Relaxed point defects in TiO2 (Pbcn)

Each is one defect in a periodic cell, named by the atoms that it adds and removes. Nearby atoms may have rearranged, and its site needn't be the most stable one. Unless it was free, the lattice is the bulk crystal's, which may come from another functional.

Li in place of one Ti atom (LiO64Ti31, charge -1), loosely relaxed in r2SCAN:
96
Lattice="9.0906 -5.5134 0 9.0906 5.5134 0 0 -5.5134 9.7876" pbc="T T T"
O 5.745 -3.395 0.387
O 10.416 -3.333 0.352
O 5.562 -0.653 0.402
O 10.126 -0.645 0.382
O 14.702 -0.642 0.382
O 5.784 2.109 0.381
O 10.328 2.069 0.422
O 9.681 4.656 0.768
Ti 15.87 -1.938 1.136
Li 9.093 -4.417 1.228
Ti 11.337 -1.878 1.158
Ti 4.521 0.897 1.229
Ti 9.091 0.885 1.221
Ti 13.662 0.896 1.214
Ti 2.313 -1.938 1.308
Ti 6.843 -1.878 1.286
O 17.595 -0.856 1.676
O 12.62 -0.653 2.04
O 7.858 2.071 2.02
O 12.438 -3.395 2.055
O 7.767 -3.333 2.09
O 3.481 -0.642 2.06
O 8.057 -0.645 2.059
O 12.4 2.108 2.062
O 5.604 -4.864 2.822
O 10.33 -2.105 2.845
O 14.955 -2.034 2.802
O 10.141 0.63 2.848
O 5.589 0.685 2.847
O 1.274 -2.166 2.928
O 5.735 -2.07 2.868
O 10.206 -4.891 2.975
Ti 6.852 -3.692 3.622
Ti 11.348 -3.689 3.649
Ti 9.241 -6.368 3.701
Ti 9.105 -0.973 3.683
Ti 4.526 -0.906 3.694
Ti 13.601 -0.95 3.653
Ti 6.859 1.835 3.661
Ti 11.337 1.779 3.709
O 16.966 -2.07 4.448
O 8.064 -4.889 4.457
O 12.609 -4.839 4.515
O 3.33 -2.106 4.509
O 7.857 -2.104 4.507
O 12.418 -2.077 4.526
O 12.613 0.64 4.488
O 8.06 0.661 4.494
O 10.152 -6.186 5.325
O 5.6 -6.136 5.279
O 1.244 -3.428 5.314
O 5.764 -3.386 5.303
O 10.318 -3.391 5.316
O 14.878 -3.37 5.264
O 5.587 -0.612 5.296
O 10.129 -0.644 5.294
Ti 6.834 -7.297 6.059
Ti 4.545 -4.57 6.116
Ti 9.103 -4.552 6.111
Ti 13.637 -4.5 6.115
Ti 6.749 -1.835 6.078
Ti 9.08 0.962 6.119
Ti 11.434 -7.348 6.153
Ti 11.348 -1.785 6.173
O 8.054 -6.157 6.937
O 12.596 -6.126 6.935
O 3.329 -3.386 6.928
O 7.849 -3.428 6.918
O 16.957 -3.391 6.914
O 8.033 -0.673 6.905
O 12.396 -3.37 6.965
O 12.583 -0.622 6.952
O 5.763 -7.59 7.702
O 10.325 -7.619 7.722
O 5.571 -4.873 7.742
O 10.124 -4.852 7.735
O 14.665 -4.839 7.714
O 5.762 -2.107 7.721
O 1.027 -4.89 7.772
O 10.307 -2.071 7.782
Ti 9.076 -6.487 8.547
Ti 13.657 -6.42 8.537
Ti 6.846 -3.734 8.521
Ti 8.941 -0.855 8.531
Ti 4.581 -6.464 8.577
Ti 2.239 -3.692 8.606
Ti 11.325 -3.678 8.567
Ti 15.925 -3.689 8.58
O 17.067 -4.892 9.255
O 7.819 -2.166 9.302
O 7.852 -7.618 9.384
O 12.447 -7.584 9.362
O 3.487 -4.864 9.407
O 8.042 -4.885 9.381
O 12.594 -4.83 9.382
O 12.316 -2.034 9.428

Li in place of one Ti atom (LiO64Ti31, charge +1), loosely relaxed in r2SCAN:
96
Lattice="9.0906 -5.5134 0 9.0906 5.5134 0 0 -5.5134 9.7876" pbc="T T T"
O 10.412 -3.283 0.327
O 5.753 2.073 0.349
O 5.768 -3.427 0.353
O 0.981 -0.731 0.357
O 5.538 -0.672 0.37
O 10.118 -0.63 0.364
O 14.718 -0.633 0.356
O 10.32 2.077 0.38
O 8.834 -5.54 0.793
Ti 15.779 -1.977 1.129
Ti 11.365 -1.817 1.13
Ti 9.084 0.922 1.202
Ti 13.681 0.893 1.21
Ti 2.364 -1.973 1.304
Ti 6.825 -1.842 1.291
Ti 4.514 0.891 1.257
Li 9.371 -3.848 1.69
O 17.254 -0.733 1.831
O 12.43 -3.396 2.029
O 3.489 -0.654 2.049
O 8.044 -0.639 2.05
O 12.622 -0.647 2.023
O 7.845 2.087 2.014
O 12.408 2.087 2.05
O 7.708 -3.315 2.097
O 5.587 -4.874 2.823
O 10.293 -2.151 2.799
O 1.229 -2.148 2.838
O 14.899 -2.077 2.803
O 10.127 0.621 2.836
O 5.588 0.657 2.832
O 5.707 -2.082 2.855
O 10.232 -4.924 2.969
Ti 6.838 -3.692 3.64
Ti 11.386 -3.701 3.642
Ti 13.628 -0.919 3.624
Ti 6.846 1.798 3.647
Ti 9.251 -6.361 3.689
Ti 9.104 -0.975 3.667
Ti 4.513 -0.943 3.7
Ti 11.301 1.771 3.722
O 16.961 -2.073 4.412
O 8.061 -4.879 4.471
O 12.617 -4.851 4.497
O 3.286 -2.119 4.49
O 7.851 -2.102 4.509
O 12.421 -2.091 4.484
O 8.039 0.646 4.503
O 12.58 0.639 4.474
O 10.133 -6.189 5.319
O 5.581 -6.109 5.255
O 1.2 -3.437 5.304
O 5.745 -3.365 5.297
O 10.332 -3.403 5.279
O 14.883 -3.356 5.254
O 10.111 -0.653 5.299
O 5.582 -0.613 5.287
Ti 6.867 -7.247 5.948
Ti 4.523 -4.536 6.095
Ti 9.109 -4.545 6.1
Ti 13.644 -4.513 6.088
Ti 6.759 -1.815 6.078
Ti 11.399 -1.8 6.058
Ti 9.024 0.954 6.144
Ti 11.416 -7.346 6.15
O 8.031 -6.149 6.931
O 12.596 -6.134 6.923
O 3.288 -3.393 6.923
O 7.865 -3.398 6.923
O 12.408 -3.39 6.937
O 16.914 -3.365 6.934
O 12.534 -0.612 6.932
O 7.992 -0.629 6.963
O 10.298 -7.633 7.708
O 5.691 -7.548 7.652
O 5.551 -4.859 7.711
O 10.124 -4.885 7.718
O 14.679 -4.829 7.717
O 10.308 -2.176 7.691
O 5.771 -2.117 7.717
O 0.875 -4.886 7.847
Ti 15.669 -3.384 8.418
Ti 9.098 -1.104 8.426
Ti 9.059 -6.484 8.548
Ti 13.66 -6.439 8.514
Ti 11.367 -3.758 8.55
Ti 6.828 -3.749 8.493
Ti 4.432 -6.339 8.611
Ti 2.167 -3.679 8.594
O 12.448 -7.585 9.342
O 7.831 -2.141 9.336
O 7.842 -7.668 9.373
O 3.465 -4.86 9.389
O 8.028 -4.892 9.371
O 12.601 -4.863 9.378
O 12.326 -2.079 9.378

Li in place of one Ti atom (LiO64Ti31, charge -2, atomic moments summing to 0.8 μB), loosely relaxed in r2SCAN:
96
Lattice="9.0906 -5.5134 0 9.0906 5.5134 0 0 -5.5134 9.7876" pbc="T T T"
O 5.771 -3.405 0.391
O 10.388 -3.396 0.41
O 1.084 -0.706 0.371
O 10.127 -0.675 0.398
O 5.571 -0.65 0.401
O 14.668 -0.641 0.392
O 5.771 2.092 0.394
O 10.324 2.081 0.402
Ti 2.257 -1.8 1.223
Ti 11.4 -1.786 1.221
Ti 15.906 -1.788 1.227
Ti 4.599 0.9 1.218
Ti 9.077 0.947 1.232
Ti 13.635 0.957 1.225
Li 9.041 -4.616 1.251
Ti 6.866 -1.892 1.287
O 12.323 -3.43 1.957
O 7.848 2.093 2.045
O 7.787 -3.327 2.099
O 17.079 -0.711 2.092
O 3.499 -0.648 2.052
O 8.054 -0.631 2.05
O 12.605 -0.635 2.055
O 12.405 2.1 2.061
O 5.578 -4.859 2.84
O 1.226 -2.124 2.849
O 10.327 -2.097 2.842
O 14.833 -2.124 2.839
O 10.133 0.647 2.843
O 5.57 0.673 2.849
O 5.742 -2.077 2.865
O 10.158 -4.91 2.951
Ti 9.098 -6.385 3.583
Ti 6.843 -3.702 3.625
Ti 11.305 -3.724 3.635
Ti 9.095 -0.958 3.67
Ti 13.621 -0.956 3.677
Ti 4.52 -0.925 3.683
Ti 6.835 1.845 3.684
Ti 11.357 1.813 3.674
O 8.04 -4.863 4.517
O 12.595 -4.846 4.495
O 3.292 -2.092 4.497
O 7.861 -2.092 4.51
O 12.408 -2.091 4.496
O 16.936 -2.109 4.494
O 8.049 0.655 4.485
O 12.597 0.66 4.498
O 5.593 -6.153 5.291
O 10.106 -6.182 5.338
O 1.233 -3.416 5.302
O 5.772 -3.391 5.306
O 10.313 -3.406 5.291
O 14.867 -3.401 5.296
O 5.58 -0.641 5.296
O 10.138 -0.647 5.279
Ti 6.834 -7.322 6.097
Ti 11.339 -7.312 6.114
Ti 4.582 -4.563 6.1
Ti 9.097 -4.568 6.111
Ti 13.627 -4.557 6.113
Ti 6.826 -1.796 6.122
Ti 11.357 -1.798 6.144
Ti 9.077 0.932 6.118
O 12.583 -6.158 6.937
O 3.336 -3.395 6.926
O 7.858 -3.413 6.947
O 12.399 -3.403 6.937
O 16.958 -3.409 6.93
O 8.069 -0.663 6.91
O 12.598 -0.648 6.946
O 8.043 -6.167 6.957
O 5.784 -7.613 7.725
O 1.062 -4.859 7.728
O 5.589 -4.858 7.744
O 10.13 -4.866 7.748
O 14.665 -4.858 7.725
O 10.327 -2.1 7.737
O 10.321 -7.638 7.773
O 5.784 -2.098 7.75
Ti 2.341 -3.733 8.497
Ti 4.578 -6.493 8.566
Ti 9.078 -6.463 8.56
Ti 13.642 -6.437 8.553
Ti 6.827 -3.698 8.561
Ti 11.348 -3.68 8.56
Ti 15.947 -3.742 8.588
Ti 9.079 -0.878 8.658
O 17.108 -4.906 9.291
O 7.887 -7.642 9.394
O 12.423 -7.604 9.372
O 3.499 -4.863 9.376
O 8.049 -4.871 9.392
O 12.587 -4.858 9.387
O 7.857 -2.123 9.396
O 12.416 -2.12 9.392

Li in place of one Ti atom (LiO64Ti31, atomic moments summing to 0.9 μB), loosely relaxed in r2SCAN:
96
Lattice="9.0906 -5.5134 0 9.0906 5.5134 0 0 -5.5134 9.7876" pbc="T T T"
O 5.756 -3.4 0.391
O 10.417 -3.334 0.35
O 5.56 -0.66 0.404
O 10.13 -0.624 0.387
O 14.699 -0.642 0.371
O 5.744 2.085 0.355
O 10.31 2.131 0.442
O 9.608 4.59 0.799
Ti 15.769 -2.012 1.093
Li 9.091 -4.289 1.222
Ti 11.347 -1.864 1.16
Ti 4.485 0.871 1.234
Ti 9.091 0.898 1.221
Ti 13.696 0.871 1.207
Ti 2.415 -2.013 1.348
Ti 6.836 -1.864 1.282
O 17.67 -0.923 1.643
O 12.622 -0.661 2.038
O 7.872 2.132 2.001
O 12.427 -3.4 2.051
O 7.763 -3.334 2.093
O 3.487 -0.644 2.07
O 8.054 -0.624 2.056
O 12.439 2.085 2.087
O 5.621 -4.879 2.819
O 10.324 -2.105 2.839
O 14.936 -2.047 2.797
O 10.141 0.642 2.845
O 5.596 0.692 2.841
O 10.181 -4.9 2.945
O 1.303 -2.153 2.939
O 5.738 -2.066 2.87
Ti 6.861 -3.702 3.624
Ti 11.331 -3.701 3.643
Ti 9.099 -0.973 3.675
Ti 13.601 -0.956 3.657
Ti 4.544 -0.908 3.714
Ti 6.847 1.847 3.662
Ti 11.333 1.765 3.731
Ti 9.276 -6.383 3.781
O 8.082 -4.89 4.463
O 12.611 -4.831 4.511
O 3.339 -2.105 4.52
O 7.852 -2.099 4.504
O 12.409 -2.077 4.522
O 16.976 -2.064 4.45
O 12.613 0.635 4.491
O 8.064 0.676 4.482
O 5.597 -6.142 5.281
O 1.248 -3.412 5.318
O 5.76 -3.395 5.296
O 10.316 -3.388 5.312
O 14.885 -3.363 5.26
O 5.585 -0.598 5.301
O 10.123 -0.634 5.288
O 10.179 -6.168 5.356
Ti 6.842 -7.29 6.071
Ti 4.545 -4.582 6.116
Ti 9.108 -4.54 6.124
Ti 13.636 -4.482 6.115
Ti 6.721 -1.855 6.058
Ti 9.074 0.974 6.106
Ti 11.462 -7.368 6.173
Ti 11.342 -1.777 6.158
O 8.06 -6.147 6.943
O 12.598 -6.112 6.93
O 3.331 -3.395 6.937
O 7.846 -3.411 6.914
O 16.957 -3.387 6.918
O 8.003 -0.655 6.875
O 12.586 -0.628 6.95
O 12.388 -3.363 6.972
O 5.773 -7.592 7.706
O 10.33 -7.613 7.726
O 5.57 -4.879 7.739
O 10.12 -4.836 7.747
O 14.663 -4.831 7.718
O 5.753 -2.106 7.709
O 1.009 -4.89 7.768
O 10.299 -2.064 7.779
Ti 8.908 -0.869 8.45
Ti 13.64 -6.422 8.516
Ti 6.851 -3.748 8.499
Ti 4.582 -6.47 8.574
Ti 9.084 -6.487 8.556
Ti 2.229 -3.702 8.608
Ti 11.334 -3.667 8.57
Ti 15.943 -3.702 8.586
O 17.092 -4.901 9.286
O 7.79 -2.152 9.291
O 7.858 -7.617 9.39
O 12.447 -7.581 9.359
O 3.469 -4.881 9.41
O 8.042 -4.872 9.384
O 12.587 -4.824 9.388
O 12.337 -2.048 9.432

Li in place of one Ti atom (LiO128Ti63, charge -3), relaxed in r2SCAN:
192
Lattice="-9.0906 0 -9.7876 -9.0906 0 9.7876 -9.0906 11.0269 0" pbc="T T T"
Li -9.09 0.948 -8.556
Ti -13.629 6.443 -8.584
Ti -15.918 9.228 -8.566
Ti -11.315 3.636 -8.514
O -10.4 2.185 -7.692
O -14.692 4.862 -7.735
O -14.859 7.597 -7.737
O -19.276 10.314 -7.699
O -12.441 3.421 -6.924
O -12.598 6.163 -6.942
O -16.944 8.898 -6.944
O -8.003 0.594 -6.833
Ti -11.327 1.809 -6.172
Ti -18.172 10.146 -6.204
Ti -13.648 4.57 -6.11
Ti -15.908 7.322 -6.135
O -10.138 0.647 -5.275
O -5.572 0.641 -5.285
O -14.878 3.406 -5.299
O -10.316 3.415 -5.277
O -14.68 6.168 -5.286
O -10.134 6.161 -5.292
O -19.416 8.918 -5.288
O -14.869 8.917 -5.292
O -12.41 2.125 -4.48
O -7.857 2.107 -4.483
O -17.14 4.857 -4.494
O -12.598 4.87 -4.491
O -16.944 7.611 -4.494
O -12.406 7.62 -4.501
O -21.687 10.379 -4.498
O -17.16 10.358 -4.458
Ti -9.087 0.945 -3.682
Ti -4.545 0.948 -3.67
Ti -13.636 0.985 -3.67
Ti -15.899 3.693 -3.658
Ti -11.373 3.693 -3.682
Ti -6.802 3.712 -3.678
Ti -18.174 6.461 -3.671
Ti -13.635 6.476 -3.67
Ti -9.098 6.461 -3.669
Ti -20.435 9.229 -3.701
Ti -15.929 9.23 -3.679
Ti -11.342 9.23 -3.661
O -14.862 2.125 -2.86
O -10.317 2.103 -2.839
O -5.778 2.107 -2.842
O -19.223 4.866 -2.843
O -14.673 4.87 -2.849
O -10.132 4.857 -2.845
O -19.405 7.619 -2.845
O -14.866 7.62 -2.839
O -10.327 7.612 -2.846
O -23.766 10.379 -2.841
O -19.229 10.377 -2.829
O -14.684 10.375 -2.847
O -3.52 0.642 -2.055
O -16.956 3.415 -2.063
O -12.592 6.169 -2.054
O -8.053 6.157 -2.05
O -21.487 8.917 -2.05
O -8.052 0.645 -2.039
O -12.59 0.651 -2.049
O -12.393 3.406 -2.041
O -7.857 3.403 -2.047
O -17.138 6.161 -2.049
O -16.953 8.913 -2.042
O -12.403 8.917 -2.048
Ti -15.945 1.809 -1.167
Ti -11.363 1.798 -1.226
Ti -6.816 1.8 -1.226
Ti -18.19 4.553 -1.217
Ti -13.623 4.57 -1.23
Ti -9.09 4.552 -1.232
Ti -20.456 7.327 -1.232
Ti -15.903 7.313 -1.222
Ti -11.363 7.323 -1.205
Ti -22.729 10.067 -1.23
Ti -18.182 10.071 -1.224
Ti -13.628 10.082 -1.233
O -1.089 0.594 -0.508
O -14.66 0.639 -0.393
O -10.132 0.644 -0.394
O -5.597 0.643 -0.399
O -19.418 3.401 -0.403
O -14.831 3.42 -0.416
O -10.316 3.398 -0.397
O -5.784 3.398 -0.394
O -19.224 6.166 -0.401
O -14.675 6.162 -0.399
O -10.131 6.152 -0.399
O -5.588 6.162 -0.407
O -23.936 8.898 -0.402
O -19.409 8.917 -0.393
O -14.871 8.919 -0.4
O -10.327 8.898 -0.396
O -12.395 2.102 0.4
O -7.863 2.102 0.398
O -3.33 2.1 0.395
O -16.872 2.184 0.352
O -21.702 4.854 0.407
O -17.144 4.885 0.395
O -12.58 4.863 0.395
O -8.053 4.854 0.397
O -21.488 7.619 0.398
O -16.949 7.623 0.397
O -12.413 7.597 0.396
O -7.853 7.598 0.401
O -26.176 10.312 0.358
O -21.676 10.372 0.395
O -17.142 10.376 0.4
O -12.612 10.372 0.396
Ti -13.644 0.945 1.221
Ti -9.09 0.949 1.224
Ti -4.537 0.945 1.226
Ti -15.956 3.637 1.173
Ti -11.363 3.702 1.224
Ti -6.818 3.701 1.224
Ti -13.642 6.444 1.243
Ti -18.181 6.464 1.223
Ti -9.09 6.456 1.224
Ti -20.46 9.221 1.229
Ti -15.903 9.221 1.218
Ti -11.352 9.229 1.227
O -10.318 2.102 2.049
O -5.786 2.102 2.047
O -14.661 4.853 2.04
O -10.128 4.854 2.05
O -19.414 7.623 2.05
O -14.874 7.619 2.049
O -10.328 7.599 2.047
O -19.221 10.376 2.047
O -14.851 2.099 2.052
O -19.218 4.885 2.052
O -23.75 10.372 2.051
O -14.686 10.371 2.052
O -12.585 0.643 2.846
O -8.049 0.644 2.841
O -3.521 0.639 2.84
O -16.945 3.401 2.85
O -12.398 3.398 2.841
O -7.865 3.398 2.844
O -17.139 6.166 2.848
O -8.05 6.151 2.846
O -21.492 8.919 2.847
O -16.954 8.916 2.84
O -12.425 8.899 2.85
O -12.593 6.163 2.853
Ti -15.947 1.769 3.644
Ti -13.66 4.553 3.642
Ti -11.365 1.8 3.673
Ti -6.818 1.798 3.673
Ti -18.172 4.552 3.664
Ti -9.091 4.552 3.679
Ti -20.459 7.313 3.669
Ti -15.907 7.327 3.679
Ti -11.354 7.335 3.68
Ti -22.734 10.081 3.681
Ti -18.18 10.07 3.671
Ti -13.633 10.067 3.678
O -10.129 0.645 4.486
O -5.591 0.651 4.497
O -14.856 3.419 4.513
O -10.325 3.403 4.495
O -14.68 6.164 4.494
O -10.128 6.156 4.497
O -19.41 8.913 4.489
O -14.875 8.917 4.498
O -12.403 2.107 5.289
O -7.864 2.103 5.286
O -17.14 4.866 5.29
O -12.594 4.867 5.288
O -16.958 7.618 5.292
O -12.403 7.616 5.3
O -21.679 10.375 5.294
O -17.133 10.378 5.276
Ti -9.094 0.945 6.128
Ti -11.379 3.712 6.125
Ti -13.636 6.449 6.117
Ti -15.928 9.229 6.148
O -10.324 2.107 6.93
O -14.678 4.867 6.946
O -14.868 7.616 6.934
O -19.202 10.358 6.904
O -8.044 0.647 7.722
O -12.416 3.419 7.721
O -12.592 6.164 7.74
O -16.946 8.918 7.735
Ti -11.326 1.77 8.591
Ti -13.612 4.553 8.593
Ti -15.918 7.335 8.555
Ti -18.189 10.149 8.653

Li in place of one Ti atom (LiO64Ti31, charge +1), loosely relaxed in HSE06:
96
Lattice="9.0906 -5.5134 0 9.0906 5.5134 0 0 -5.5134 9.7876" pbc="T T T"
O 10.431 -3.281 0.323
O 5.775 -3.435 0.354
O 0.912 -0.752 0.376
O 5.527 -0.671 0.368
O 10.112 -0.642 0.363
O 14.714 -0.638 0.353
O 5.759 2.074 0.354
O 10.322 2.065 0.378
O 8.839 -5.563 0.829
Ti 15.778 -1.969 1.12
Ti 11.366 -1.8 1.124
Ti 9.085 0.933 1.199
Ti 13.686 0.902 1.211
Ti 2.372 -1.973 1.313
Ti 6.826 -1.827 1.294
Ti 4.514 0.906 1.26
Li 9.368 -3.845 1.687
O 17.272 -0.756 1.837
O 12.423 -3.406 2.028
O 3.489 -0.659 2.049
O 8.05 -0.649 2.049
O 12.632 -0.648 2.023
O 7.844 2.072 2.016
O 12.403 2.089 2.045
O 7.698 -3.304 2.107
O 5.584 -4.863 2.817
O 1.242 -2.141 2.849
O 10.295 -2.146 2.793
O 14.905 -2.07 2.797
O 10.124 0.629 2.835
O 5.582 0.664 2.829
O 5.709 -2.071 2.855
O 10.233 -4.919 2.987
Ti 6.844 -3.693 3.639
Ti 11.383 -3.714 3.646
Ti 13.635 -0.924 3.617
Ti 6.845 1.787 3.645
Ti 9.26 -6.372 3.704
Ti 4.51 -0.954 3.7
Ti 9.109 -0.986 3.667
Ti 11.3 1.757 3.727
O 16.953 -2.067 4.422
O 8.069 -4.869 4.47
O 12.623 -4.845 4.498
O 3.285 -2.113 4.496
O 7.848 -2.093 4.507
O 12.42 -2.077 4.479
O 8.042 0.656 4.502
O 12.587 0.651 4.473
O 5.583 -6.117 5.249
O 14.886 -3.362 5.249
O 10.131 -6.199 5.321
O 1.204 -3.447 5.304
O 5.75 -3.371 5.303
O 10.338 -3.409 5.282
O 10.113 -0.661 5.292
O 5.575 -0.623 5.285
Ti 6.867 -7.24 5.946
Ti 11.411 -1.786 6.046
Ti 4.525 -4.522 6.096
Ti 9.111 -4.533 6.099
Ti 13.645 -4.499 6.085
Ti 6.751 -1.809 6.071
Ti 9.021 0.962 6.145
Ti 11.424 -7.345 6.158
O 8.037 -6.157 6.929
O 12.599 -6.144 6.922
O 3.287 -3.399 6.916
O 7.863 -3.407 6.925
O 12.406 -3.397 6.934
O 16.913 -3.377 6.934
O 8 -0.643 6.95
O 12.539 -0.62 6.93
O 10.302 -7.628 7.711
O 5.688 -7.541 7.661
O 10.123 -4.877 7.718
O 5.547 -4.846 7.713
O 14.669 -4.821 7.712
O 10.317 -2.173 7.684
O 5.772 -2.107 7.711
O 0.868 -4.888 7.847
Ti 15.651 -3.374 8.405
Ti 9.101 -1.124 8.403
Ti 9.052 -6.494 8.544
Ti 13.66 -6.45 8.51
Ti 6.83 -3.758 8.495
Ti 11.371 -3.769 8.548
Ti 4.42 -6.335 8.625
Ti 2.159 -3.684 8.597
O 12.447 -7.574 9.343
O 7.824 -2.135 9.327
O 7.836 -7.656 9.373
O 3.463 -4.854 9.391
O 8.033 -4.886 9.368
O 12.604 -4.855 9.377
O 12.319 -2.07 9.381

Li in place of one Ti atom (LiO64Ti31, atomic moments summing to 0.8 μB), loosely relaxed in HSE06:
96
Lattice="9.0906 -5.5134 0 9.0906 5.5134 0 0 -5.5134 9.7876" pbc="T T T"
O 10.439 -3.317 0.336
O 5.767 -3.412 0.396
O 5.551 -0.667 0.398
O 10.124 -0.633 0.385
O 14.691 -0.649 0.37
O 5.744 2.078 0.357
O 10.321 2.11 0.437
O 9.594 4.588 0.8
Ti 15.749 -2.032 1.085
Li 9.091 -4.228 1.221
Ti 11.35 -1.841 1.151
Ti 4.462 0.867 1.243
Ti 9.091 0.914 1.221
Ti 13.721 0.868 1.199
Ti 6.833 -1.842 1.293
Ti 2.434 -2.032 1.358
O 17.68 -0.925 1.643
O 12.416 -3.412 2.046
O 12.631 -0.667 2.044
O 7.863 2.111 2.006
O 7.744 -3.317 2.107
O 3.492 -0.649 2.072
O 8.059 -0.633 2.058
O 12.44 2.078 2.087
O 5.62 -4.87 2.819
O 10.323 -2.103 2.832
O 14.936 -2.05 2.794
O 10.141 0.645 2.845
O 5.591 0.696 2.84
O 1.309 -2.157 2.936
O 5.733 -2.054 2.875
O 10.197 -4.903 2.978
Ti 6.865 -3.707 3.624
Ti 11.331 -3.712 3.646
Ti 9.101 -0.988 3.677
Ti 13.597 -0.964 3.658
Ti 4.538 -0.913 3.72
Ti 6.842 1.83 3.662
Ti 11.323 1.755 3.738
Ti 9.288 -6.4 3.8
O 8.088 -4.885 4.464
O 12.618 -4.822 4.517
O 3.338 -2.1 4.525
O 7.849 -2.095 4.508
O 12.412 -2.062 4.527
O 16.971 -2.058 4.454
O 12.616 0.642 4.493
O 8.065 0.681 4.484
O 5.6 -6.14 5.28
O 1.245 -3.419 5.314
O 5.763 -3.393 5.306
O 10.319 -3.391 5.314
O 14.886 -3.362 5.261
O 5.582 -0.603 5.299
O 10.12 -0.639 5.286
O 10.176 -6.181 5.357
Ti 6.841 -7.275 6.065
Ti 4.545 -4.575 6.116
Ti 9.116 -4.528 6.123
Ti 13.637 -4.463 6.115
Ti 6.706 -1.85 6.052
Ti 9.067 0.986 6.107
Ti 11.476 -7.363 6.179
Ti 11.343 -1.762 6.166
O 8.063 -6.152 6.946
O 12.6 -6.117 6.931
O 3.33 -3.393 6.926
O 7.849 -3.418 6.917
O 16.955 -3.39 6.916
O 8.006 -0.668 6.874
O 12.388 -3.362 6.97
O 12.583 -0.626 6.951
O 5.771 -7.576 7.702
O 10.333 -7.61 7.721
O 5.568 -4.871 7.736
O 10.12 -4.832 7.745
O 14.657 -4.822 7.711
O 5.753 -2.1 7.704
O 1.004 -4.885 7.766
O 10.302 -2.059 7.776
Ti 8.895 -0.886 8.43
Ti 13.644 -6.427 8.511
Ti 6.86 -3.759 8.492
Ti 4.586 -6.478 8.573
Ti 9.081 -6.502 8.555
Ti 2.226 -3.707 8.606
Ti 11.341 -3.683 8.568
Ti 15.943 -3.712 8.583
O 17.076 -4.904 9.252
O 7.783 -2.156 9.294
O 7.859 -7.616 9.397
O 12.449 -7.567 9.355
O 3.473 -4.87 9.41
O 8.043 -4.869 9.384
O 12.593 -4.818 9.389
O 12.337 -2.05 9.436

Li in place of one Ti atom (LiO64Ti31, charge -1), loosely relaxed in HSE06:
96
Lattice="9.0906 -5.5134 0 9.0906 5.5134 0 0 -5.5134 9.7876" pbc="T T T"
O 10.438 -3.322 0.344
O 5.752 -3.409 0.39
O 5.554 -0.658 0.399
O 10.117 -0.653 0.384
O 14.699 -0.652 0.382
O 5.79 2.107 0.383
O 10.33 2.06 0.422
O 9.665 4.646 0.774
Ti 15.859 -1.936 1.132
Li 9.093 -4.391 1.226
Ti 11.337 -1.864 1.157
Ti 4.521 0.908 1.23
Ti 9.091 0.901 1.221
Ti 13.663 0.908 1.211
Ti 2.324 -1.936 1.312
Ti 6.844 -1.864 1.287
O 17.609 -0.866 1.669
O 12.628 -0.658 2.044
O 7.854 2.061 2.02
O 12.431 -3.409 2.051
O 7.746 -3.322 2.098
O 3.483 -0.652 2.061
O 8.065 -0.654 2.058
O 12.394 2.107 2.061
O 5.599 -4.856 2.815
O 10.331 -2.104 2.846
O 14.954 -2.036 2.794
O 10.139 0.636 2.849
O 5.588 0.688 2.846
O 1.284 -2.159 2.929
O 5.736 -2.06 2.868
O 10.211 -4.895 2.998
Ti 6.854 -3.701 3.618
Ti 9.244 -6.385 3.714
Ti 11.349 -3.707 3.654
Ti 9.109 -0.983 3.682
Ti 13.6 -0.958 3.651
Ti 4.525 -0.918 3.696
Ti 6.857 1.825 3.66
Ti 11.335 1.766 3.708
O 16.959 -2.062 4.45
O 8.074 -4.88 4.457
O 12.618 -4.835 4.52
O 3.329 -2.099 4.513
O 7.854 -2.094 4.508
O 12.419 -2.061 4.525
O 12.616 0.65 4.487
O 8.061 0.669 4.494
O 10.149 -6.194 5.323
O 5.597 -6.141 5.278
O 1.247 -3.435 5.311
O 5.766 -3.39 5.31
O 10.319 -3.398 5.32
O 14.881 -3.375 5.265
O 10.124 -0.653 5.294
O 5.584 -0.622 5.296
Ti 6.832 -7.283 6.055
Ti 4.545 -4.552 6.115
Ti 9.103 -4.54 6.112
Ti 13.637 -4.486 6.115
Ti 6.744 -1.828 6.076
Ti 9.08 0.974 6.118
Ti 11.438 -7.342 6.155
Ti 11.351 -1.77 6.177
O 8.059 -6.165 6.936
O 12.598 -6.136 6.935
O 3.328 -3.389 6.921
O 7.846 -3.434 6.92
O 16.954 -3.397 6.91
O 8.033 -0.681 6.908
O 12.394 -3.375 6.965
O 12.586 -0.628 6.953
O 5.763 -7.575 7.704
O 10.327 -7.609 7.721
O 5.568 -4.863 7.742
O 10.123 -4.843 7.735
O 14.656 -4.836 7.709
O 5.762 -2.099 7.717
O 1.017 -4.88 7.773
O 10.314 -2.062 7.78
Ti 9.073 -6.498 8.548
Ti 13.656 -6.432 8.535
Ti 6.847 -3.748 8.522
Ti 8.937 -0.872 8.517
Ti 4.582 -6.471 8.58
Ti 2.238 -3.701 8.611
Ti 11.327 -3.688 8.568
Ti 15.925 -3.707 8.576
O 17.061 -4.897 9.232
O 7.808 -2.159 9.301
O 7.852 -7.617 9.383
O 12.446 -7.573 9.362
O 3.494 -4.856 9.413
O 8.045 -4.878 9.381
O 12.595 -4.826 9.383
O 12.319 -2.036 9.436
